Crystal record: RbMgAgTe2 (I-4m2)

RbMgAgTe2 was derived from CsMgAgTe2 (I-4m2; itself a constructed crystal) by replacing Cs by Rb.

Method
r2SCAN: meta-GGA DFT (VASP), gave the structure
HSE06: hybrid DFT (VASP), at the r2SCAN geometry

Computing times, on virtual CPUs of a shared Intel Xeon server
Method | k-points | One run
r2SCAN (VASP) | 5×5×5 | not given
SCAN (GPAW) | 5×5×5 | 6 min on 2 CPUs
TASK (GPAW) | 5×5×5 | 3.6 min on 2 CPUs
r2SCAN0 (VASP) | 3×3×3 | not given
HSE06 (VASP) | 4×4×4 | not given
One run is the wall time to compute the 5-atom cell from scratch, at fixed geometry with those k-points, plus any analysis of its bands, orbitals and charges, which differs between methods. Semilocal runs correct the energies, forces and stresses of HSE06 (VASP) for a coarse k-mesh, and a single run's time leaves them out.

Spin-orbit coupling is left out of the gap, though the crystal holds Te. A mobility here is the drift mobility that phonons alone allow, with no impurities, defects or alloy disorder; a Hall mobility can be 0.6 to 2 times that. It is from the Boltzmann equation at the r2SCAN geometry, with bands fitted to a separate HSE06 run and spin–orbit coupling added. The phonons and couplings are PBEsol's, as the program for them takes no meta-GGA. The phonons are adjusted to match the speeds of sound and zone-centre vibrations of r2SCAN (VASP), and PBEsol's permittivity is lowered by a rule tuned to measured ones. In tests with r2SCAN the mobility was 0.7 to 1.2 times the highest measured one for the purest crystals (Si, Ge, GaAs and InP). Across 33 crystals this ratio was typically 1.3, as it was with PBEsol, and between 0.8 and 5 in four cases out of five. A change of under about 10% can be numerical. The HSE06 k-mesh is coarse, which can put its gap about 0.05 eV off.

Properties
Band gap (eV): r2SCAN gives 2.03, HSE06 gives 2.31
Formation energy (eV/atom): r2SCAN gives −0.922
Volume per atom (Å³): r2SCAN gives 32.26
Electron mobility at 300 K (mean over directions), in cm²/(V s): r2SCAN gives 203

In r2SCAN the gap is nearly direct; the valence edge is mainly Te p and Ag d. r2SCAN0 typically makes a semiconductor's gap 0.7 eV too wide. The hybrid r2SCAN0 in the program VASP disagrees on the band gap, giving 3.32 eV. TASK in the program GPAW disagrees on the band gap, giving 3.18 eV.

Stability
At 0 K, r2SCAN finds no imaginary vibration at the zone centre.

Structure
The crystal is tetragonal (I-4m2). Its primitive cell in extended XYZ format, in Å:
5
Lattice="0 -4.5475 0 -4.5475 0 0 2.2737 -2.2737 -7.801" pbc="T T T"
Mg -2.274 -4.547 -3.9
Ag 0 -2.274 -3.9
Te -2.274 -2.274 -2.169
Te 0 -4.547 -5.632
Rb 0 0 0